Relaxed surfaces of Ag42Rb5 (P4/mmm)

Miller indices refer to the conventional cell with roughly a = 4.1 Å, c = 65.3 Å. A slab's termination, or an adsorbate's site, needn't be the most stable one. Unless it was free, the lattice is the bulk crystal's, which may come from another functional.

A (114) slab (168 Ag and 20 Rb atoms), relaxed in r2SCAN+rVV10 with the first 68 atoms held:
188
Lattice="5.7722 0 0 0 64.8645 0 0 0 27.26" pbc="T T F"
Ag 1.443 19.758 11.57
Ag 4.329 19.758 11.57
Ag 0 45.298 11.79
Ag 2.886 45.307 11.791
Ag 0 61.836 11.848
Ag 2.886 61.835 11.848
Ag 0 13.504 11.905
Ag 2.886 13.5 11.905
Ag 1.443 7.239 12.239
Ag 4.329 7.239 12.239
Rb 0 31.405 12.21
Ag 1.443 55.571 12.181
Ag 4.329 55.571 12.181
Ag 0 49.306 12.515
Ag 2.886 49.31 12.515
Ag 0 0.974 12.572
Ag 2.886 0.975 12.572
Ag 0 17.512 12.63
Ag 2.886 17.503 12.629
Ag 1.443 43.052 12.85
Ag 4.329 43.052 12.85
Ag 1.443 59.576 12.906
Ag 4.329 59.576 12.906
Ag 1.443 11.244 12.963
Ag 4.329 11.244 12.963
Rb 2.886 35.625 12.973
Ag 0 53.311 13.239
Ag 2.886 53.312 13.239
Ag 0 4.979 13.296
Ag 2.886 4.979 13.296
Rb 2.886 22.368 13.509
Ag 1.443 47.047 13.573
Ag 4.329 47.047 13.573
Ag 1.443 63.58 13.63
Ag 4.329 63.58 13.63
Ag 1.443 15.249 13.687
Ag 4.329 15.249 13.687
Rb 0 39.928 13.751
Ag 0 8.984 14.021
Ag 2.886 8.985 14.021
Ag 0 57.317 13.964
Ag 2.886 57.317 13.964
Rb 0 26.671 14.287
Ag 1.443 51.052 14.297
Ag 4.329 51.052 14.297
Ag 1.443 2.72 14.354
Ag 4.329 2.72 14.354
Ag 1.443 19.244 14.41
Ag 4.329 19.244 14.41
Ag 0 44.793 14.631
Ag 2.886 44.784 14.63
Ag 0 12.986 14.745
Ag 2.886 12.99 14.745
Ag 0 61.322 14.688
Ag 2.886 61.322 14.688
Ag 1.443 55.057 15.021
Ag 4.329 55.057 15.021
Ag 1.443 6.725 15.079
Ag 4.329 6.725 15.079
Rb 2.886 30.891 15.05
Ag 0 0.461 15.412
Ag 2.886 0.461 15.412
Ag 0 48.796 15.355
Ag 2.886 48.793 15.355
Ag 0 16.989 15.469
Ag 2.886 16.998 15.47
Ag 1.443 42.539 15.69
Ag 4.329 42.539 15.69
Rb 0.036 43.707 6.691
Rb 0 28.25 6.918
Ag 1.444 16.206 8.106
Ag 4.329 16.206 8.106
Ag 4.329 64.591 8.117
Rb 2.887 32.217 8.399
Ag 2.887 58.331 8.397
Ag 5.771 58.331 8.397
Ag 0.001 10 8.452
Ag 2.885 10.001 8.453
Ag 1.441 52.071 8.734
Ag 4.331 52.072 8.734
Ag 4.329 3.735 8.771
Ag 1.443 3.763 8.777
Ag 1.458 20.094 8.791
Ag 4.315 20.094 8.79
Ag 0 13.967 9.038
Ag 2.886 13.968 9.04
Ag 2.885 45.837 8.973
Ag 5.771 45.959 9.046
Ag 0.002 62.368 9.034
Ag 2.884 62.368 9.034
Rb 0.002 36.376 9.139
Ag 1.443 56.075 9.329
Ag 4.329 56.075 9.328
Ag 1.443 7.74 9.38
Ag 4.329 7.743 9.381
Ag 0.013 1.496 9.703
Ag 2.873 1.496 9.703
Ag 0 49.8 9.654
Ag 2.886 49.814 9.654
Ag 2.886 17.949 9.796
Ag 0 17.959 9.78
Rb 0 23.017 9.832
Ag 1.429 43.65 10.013
Ag 4.344 43.652 10.008
Ag 1.443 60.14 10.016
Ag 4.329 60.125 10.022
Ag 1.443 11.782 10.099
Ag 4.329 11.782 10.098
Rb 2.892 40.562 10.278
Ag 2.888 5.534 10.419
Ag 5.77 5.534 10.419
Ag 0 53.869 10.365
Ag 2.886 53.867 10.365
Rb 2.886 27.471 10.664
Ag 1.459 47.612 10.71
Ag 4.312 47.613 10.71
Ag 1.443 64.124 10.751
Ag 4.329 64.114 10.818
Ag 1.441 15.731 10.88
Ag 4.332 15.731 10.88
Ag 0.001 57.845 11.148
Ag 2.885 57.845 11.148
Ag 0 9.502 11.207
Ag 2.886 9.502 11.208
Ag 1.443 3.235 11.533
Ag 4.329 3.248 11.54
Ag 1.442 51.574 11.482
Ag 4.33 51.574 11.483
Ag 1.443 59.048 15.72
Ag 4.329 59.061 15.727
Ag 1.444 10.723 15.777
Ag 4.328 10.723 15.778
Ag 2.887 4.452 16.113
Ag 5.771 4.451 16.112
Ag 0 52.794 16.052
Ag 2.886 52.794 16.053
Ag 1.446 46.565 16.38
Ag 4.327 46.565 16.38
Ag 1.443 63.046 16.442
Ag 1.426 14.684 16.55
Ag 4.345 14.684 16.55
Ag 4.329 63.037 16.509
Rb 0 34.825 16.596
Ag 0.002 56.763 16.841
Ag 2.884 56.763 16.842
Ag 0 8.429 16.895
Ag 2.886 8.427 16.895
Rb 0.006 21.735 16.982
Ag 1.443 2.171 17.238
Ag 4.329 2.156 17.244
Ag 4.315 18.646 17.247
Ag 1.443 50.514 17.162
Ag 4.329 50.514 17.161
Ag 1.458 18.645 17.252
Rb 2.886 39.28 17.428
Ag 0 44.348 17.464
Ag 2.886 44.337 17.48
Ag 0 12.482 17.606
Ag 2.886 12.496 17.606
Ag 2.899 60.8 17.557
Ag 5.759 60.801 17.558
Ag 1.443 6.221 17.932
Ag 4.329 6.221 17.931
Ag 1.443 54.553 17.879
Ag 4.329 54.557 17.88
Rb 2.888 25.92 18.121
Ag 2.885 16.337 18.214
Ag 0 48.328 18.22
Ag 2.886 48.329 18.222
Ag 2.888 64.792 18.226
Ag 5.77 64.793 18.226
Ag 5.771 16.459 18.287
Ag 1.445 10.224 18.526
Ag 4.327 10.225 18.526
Ag 1.429 42.202 18.47
Ag 4.344 42.202 18.469
Ag 4.329 58.533 18.483
Ag 1.443 58.561 18.489
Ag 2.887 52.296 18.808
Ag 5.771 52.295 18.807
Ag 0.001 3.965 18.863
Ag 2.885 3.965 18.863
Rb 0.001 30.079 18.861
Ag 1.443 62.57 19.143
Ag 1.442 46.09 19.154
Ag 4.33 46.09 19.154
Rb 2.886 34.046 20.342
Rb 2.922 18.589 20.569

A (112) slab (168 Ag and 20 Rb atoms), relaxed in r2SCAN+rVV10 with the first 73 atoms held:
188
Lattice="5.7722 0 0 0 64.0894 0 0 0 27.2432" pbc="T T F"
Rb 2.886 22.899 11.481
Ag 1.443 7.716 11.557
Ag 4.329 7.716 11.557
Ag 0 57.491 11.712
Ag 2.886 57.49 11.712
Ag 1.443 11.77 11.924
Ag 4.329 11.77 11.924
Rb 0 27.253 11.875
Ag 1.443 43.183 11.867
Ag 4.329 43.183 11.867
Ag 0 61.544 12.078
Ag 2.886 61.544 12.078
Ag 1.443 47.227 12.233
Ag 4.329 47.227 12.233
Ag 1.443 15.823 12.291
Ag 4.329 15.823 12.291
Rb 2.886 31.525 12.262
Ag 0 1.506 12.445
Ag 2.886 1.506 12.445
Rb 0 35.796 12.648
Ag 1.443 51.28 12.599
Ag 4.329 51.28 12.599
Ag 1.443 19.867 12.656
Ag 4.329 19.867 12.656
Ag 0 5.559 12.811
Ag 2.886 5.559 12.811
Rb 2.886 40.151 13.042
Ag 1.443 55.333 12.966
Ag 4.329 55.333 12.966
Ag 0 9.612 13.178
Ag 2.886 9.614 13.178
Ag 1.443 59.387 13.332
Ag 4.329 59.387 13.332
Ag 0 13.663 13.544
Ag 2.886 13.667 13.544
Ag 0 45.066 13.486
Ag 2.886 45.075 13.487
Ag 1.443 63.44 13.699
Ag 4.329 63.44 13.699
Ag 0 17.715 13.911
Ag 2.886 17.724 13.911
Ag 0 49.123 13.853
Ag 2.886 49.126 13.853
Ag 1.443 3.403 14.065
Ag 4.329 3.403 14.065
Ag 0 53.176 14.219
Ag 2.886 53.177 14.22
Ag 1.443 7.456 14.432
Ag 4.329 7.456 14.432
Rb 0 22.639 14.356
Ag 0 57.23 14.586
Ag 2.886 57.231 14.586
Rb 2.886 26.994 14.75
Ag 1.443 42.923 14.741
Ag 4.329 42.923 14.741
Ag 1.443 11.51 14.798
Ag 4.329 11.51 14.798
Ag 0 61.284 14.953
Ag 2.886 61.284 14.953
Rb 0 31.265 15.136
Ag 1.443 46.967 15.107
Ag 4.329 46.967 15.107
Ag 1.443 15.563 15.165
Ag 4.329 15.563 15.165
Ag 0 1.246 15.319
Ag 2.886 1.246 15.319
Ag 1.443 19.607 15.531
Ag 4.329 19.607 15.531
Rb 2.886 35.536 15.522
Ag 1.443 51.02 15.473
Ag 4.329 51.02 15.473
Ag 0 5.3 15.686
Ag 2.886 5.299 15.686
Rb 0 21.334 6.92
Rb 2.886 26.577 7.996
Ag 1.443 63.939 8.067
Ag 4.329 63.939 8.067
Ag 0 49.646 8.215
Ag 2.886 49.647 8.214
Ag 0 18.177 8.3
Ag 2.886 18.263 8.273
Ag 1.443 3.924 8.392
Ag 4.329 3.924 8.392
Rb 0 31.112 8.435
Ag 0 53.71 8.544
Ag 2.886 53.71 8.542
Ag 1.443 7.977 8.747
Ag 4.329 7.977 8.747
Rb 2.886 35.639 8.848
Ag 0 57.766 8.905
Ag 2.886 57.766 8.905
Ag 1.442 12.04 9.116
Ag 4.33 12.04 9.116
Ag 1.456 43.598 9.097
Ag 4.316 43.598 9.097
Ag 0 61.774 9.188
Ag 2.886 61.774 9.188
Ag 1.444 47.487 9.337
Ag 4.328 47.487 9.337
Ag 1.454 16.038 9.391
Ag 4.319 16.038 9.391
Rb 0 40.498 9.438
Ag 0 1.783 9.536
Ag 2.886 1.783 9.536
Ag 1.443 51.57 9.692
Ag 4.329 51.57 9.692
Ag 0 5.83 9.891
Ag 2.886 5.831 9.891
Ag 1.44 20.089 9.868
Ag 4.333 20.089 9.868
Ag 1.443 55.612 10.039
Ag 4.329 55.612 10.039
Ag 0 9.887 10.248
Ag 2.886 9.887 10.247
Ag 1.443 59.672 10.415
Ag 4.329 59.672 10.415
Ag 0 13.945 10.624
Ag 2.886 13.939 10.627
Ag 0 45.403 10.6
Ag 2.886 45.407 10.616
Ag 1.443 63.705 10.849
Ag 4.329 63.705 10.849
Ag 0 49.397 11.003
Ag 2.886 49.395 11.004
Ag 0 17.937 11.088
Ag 2.886 17.934 11.074
Ag 1.443 3.667 11.209
Ag 4.329 3.667 11.209
Ag 0 53.449 11.365
Ag 2.886 53.45 11.365
Ag 1.443 55.064 15.821
Ag 4.329 55.064 15.821
Ag 0 9.344 16.033
Ag 2.886 9.344 16.032
Ag 1.443 59.121 16.181
Ag 4.329 59.121 16.181
Ag 0 44.862 16.328
Ag 2.886 44.863 16.308
Ag 0 13.395 16.392
Ag 2.886 13.393 16.392
Rb 0 39.794 16.568
Ag 1.443 63.155 16.617
Ag 4.329 63.155 16.617
Ag 0 17.384 16.779
Ag 2.886 17.387 16.796
Ag 2.886 48.849 16.768
Ag 0 48.856 16.763
Ag 1.443 3.133 16.995
Ag 4.329 3.133 16.995
Ag 0 52.897 17.147
Ag 2.886 52.898 17.146
Ag 1.443 7.185 17.354
Ag 4.329 7.185 17.354
Ag 0 56.951 17.492
Ag 2.886 56.951 17.492
Ag 1.456 42.744 17.559
Ag 4.316 42.744 17.559
Ag 1.443 11.223 17.704
Ag 4.329 11.223 17.704
Ag 0 61.048 17.843
Ag 2.886 61.049 17.844
Rb 2.886 22.282 17.947
Ag 1.429 46.773 18.007
Ag 4.343 46.773 18.007
Ag 0 0.976 18.122
Ag 2.886 0.976 18.123
Ag 1.442 15.305 18.059
Ag 4.33 15.305 18.059
Ag 1.43 19.189 18.3
Ag 4.343 19.189 18.3
Ag 1.444 50.746 18.284
Ag 4.328 50.746 18.284
Ag 0 5.042 18.5
Ag 2.886 5.042 18.5
Rb 0 26.897 18.533
Ag 1.443 54.808 18.638
Ag 4.329 54.808 18.638
Ag 0 9.084 18.856
Ag 2.886 9.085 18.853
Rb 2.886 31.265 18.934
Ag 1.443 58.885 18.964
Ag 4.329 58.885 18.964
Ag 0 44.558 19.15
Ag 2.886 44.666 19.112
Ag 0 13.144 19.182
Ag 2.886 13.146 19.18
Rb 0 35.585 19.446
Rb 2.886 41.666 20.636

A (112) slab (168 Ag and 20 Rb atoms), relaxed in r2SCAN+rVV10 with the first 70 atoms held:
188
Lattice="5.7722 0 0 0 64.0894 0 0 0 27.3974" pbc="T T F"
Ag 0 57.491 11.712
Ag 2.886 57.49 11.712
Ag 1.443 11.77 11.924
Ag 4.329 11.77 11.924
Rb 0 27.253 11.875
Ag 1.443 43.183 11.867
Ag 4.329 43.183 11.867
Ag 0 61.544 12.078
Ag 2.886 61.544 12.078
Ag 1.443 47.227 12.233
Ag 4.329 47.227 12.233
Ag 1.443 15.823 12.291
Ag 4.329 15.823 12.291
Rb 2.886 31.525 12.262
Ag 0 1.506 12.445
Ag 2.886 1.506 12.445
Rb 0 35.796 12.648
Ag 1.443 51.28 12.599
Ag 4.329 51.28 12.599
Ag 1.443 19.867 12.656
Ag 4.329 19.867 12.656
Ag 0 5.559 12.811
Ag 2.886 5.559 12.811
Rb 2.886 40.151 13.042
Ag 1.443 55.333 12.966
Ag 4.329 55.333 12.966
Ag 0 9.612 13.178
Ag 2.886 9.614 13.178
Ag 1.443 59.387 13.332
Ag 4.329 59.387 13.332
Ag 0 13.663 13.544
Ag 2.886 13.667 13.544
Ag 0 45.066 13.486
Ag 2.886 45.075 13.487
Ag 1.443 63.44 13.699
Ag 4.329 63.44 13.699
Ag 0 17.715 13.911
Ag 2.886 17.724 13.911
Ag 0 49.123 13.853
Ag 2.886 49.126 13.853
Ag 1.443 3.403 14.065
Ag 4.329 3.403 14.065
Ag 0 53.176 14.219
Ag 2.886 53.177 14.22
Ag 1.443 7.456 14.432
Ag 4.329 7.456 14.432
Rb 0 22.639 14.356
Ag 0 57.23 14.586
Ag 2.886 57.231 14.586
Rb 2.886 26.994 14.75
Ag 1.443 42.923 14.741
Ag 4.329 42.923 14.741
Ag 1.443 11.51 14.798
Ag 4.329 11.51 14.798
Ag 0 61.284 14.953
Ag 2.886 61.284 14.953
Rb 0 31.265 15.136
Ag 1.443 46.967 15.107
Ag 4.329 46.967 15.107
Ag 1.443 15.563 15.165
Ag 4.329 15.563 15.165
Ag 0 1.246 15.319
Ag 2.886 1.246 15.319
Ag 1.443 19.607 15.531
Ag 4.329 19.607 15.531
Rb 2.886 35.536 15.522
Ag 1.443 51.02 15.473
Ag 4.329 51.02 15.473
Ag 0 5.3 15.686
Ag 2.886 5.299 15.686
Rb 0.01 21.116 6.753
Rb 2.887 27.147 7.938
Ag 4.328 63.938 8.118
Ag 2.886 18.227 8.249
Ag 0 49.646 8.217
Ag 2.886 49.647 8.216
Ag 0 18.12 8.287
Ag 1.443 3.921 8.417
Ag 4.329 3.895 8.413
Rb 0 31.479 8.464
Ag 0.001 53.708 8.544
Ag 2.885 53.708 8.542
Ag 1.443 7.976 8.759
Ag 4.329 7.979 8.76
Rb 2.886 35.862 8.865
Ag 0 57.759 8.903
Ag 2.886 57.759 8.903
Ag 1.442 12.043 9.114
Ag 4.33 12.042 9.113
Ag 1.456 43.6 9.095
Ag 4.316 43.6 9.095
Ag 0.002 61.807 9.227
Ag 2.884 61.806 9.227
Ag 1.444 47.486 9.339
Ag 4.328 47.485 9.339
Ag 1.457 16.014 9.391
Ag 4.315 16.015 9.392
Ag 0.012 1.755 9.541
Ag 2.874 1.755 9.541
Rb 5.771 40.508 9.455
Ag 1.443 51.568 9.693
Ag 4.329 51.569 9.693
Ag 1.43 20.045 9.837
Ag 4.342 20.044 9.836
Ag 2.889 5.833 9.901
Ag 5.769 5.832 9.901
Ag 1.443 55.609 10.041
Ag 4.329 55.609 10.041
Ag 0 9.89 10.251
Ag 2.886 9.891 10.25
Ag 1.443 59.679 10.402
Ag 4.329 59.663 10.41
Ag 0 13.938 10.631
Ag 2.886 13.931 10.635
Ag 0 45.402 10.6
Ag 2.886 45.406 10.617
Rb 2.89 22.992 10.833
Ag 1.443 63.716 10.783
Ag 4.329 63.713 10.851
Ag 0 49.397 11.004
Ag 2.886 49.396 11.005
Ag 0 17.927 11.09
Ag 2.886 17.928 11.07
Ag 1.443 3.658 11.209
Ag 4.329 3.671 11.216
Ag 0 53.447 11.366
Ag 2.886 53.448 11.365
Ag 1.443 7.722 11.573
Ag 4.329 7.723 11.575
Ag 1.443 55.067 15.822
Ag 4.329 55.068 15.825
Ag 0 9.341 16.033
Ag 2.886 9.342 16.032
Ag 1.443 59.118 16.182
Ag 4.329 59.131 16.188
Ag 0 44.861 16.327
Ag 2.886 44.863 16.307
Ag 0 13.394 16.393
Ag 2.886 13.392 16.393
Ag 1.443 63.166 16.547
Rb 0.003 39.798 16.565
Ag 4.329 63.164 16.615
Ag 0 17.384 16.781
Ag 2.886 17.388 16.797
Ag 0 48.859 16.763
Ag 2.886 48.852 16.767
Ag 1.443 3.127 16.988
Ag 4.329 3.111 16.996
Ag 0 52.899 17.147
Ag 2.886 52.9 17.147
Ag 1.443 7.181 17.357
Ag 4.329 7.181 17.356
Ag 0.003 56.957 17.497
Ag 2.883 56.957 17.497
Ag 1.456 42.746 17.561
Ag 4.316 42.745 17.56
Ag 1.443 11.221 17.704
Ag 4.329 11.222 17.704
Rb 2.885 22.282 17.942
Ag 2.898 61.035 17.857
Ag 5.76 61.035 17.856
Ag 1.429 46.775 18.005
Ag 4.343 46.776 18.006
Ag 1.442 15.304 18.059
Ag 4.33 15.304 18.059
Ag 2.888 0.983 18.17
Ag 5.77 0.983 18.17
Ag 1.43 19.189 18.303
Ag 4.343 19.19 18.302
Ag 1.444 50.748 18.284
Ag 4.328 50.747 18.284
Ag 0 5.03 18.495
Ag 2.886 5.031 18.495
Rb 0 26.928 18.532
Ag 1.443 54.811 18.638
Ag 4.329 54.814 18.639
Ag 2.887 9.082 18.853
Ag 5.771 9.082 18.855
Rb 2.886 31.311 18.933
Ag 1.443 58.895 18.984
Ag 4.329 58.869 18.981
Ag 0 44.563 19.148
Ag 2.886 44.67 19.11
Ag 0 13.143 19.181
Ag 2.886 13.144 19.18
Ag 1.442 62.941 19.28
Rb 0.001 35.642 19.459
Rb 2.896 41.674 20.645
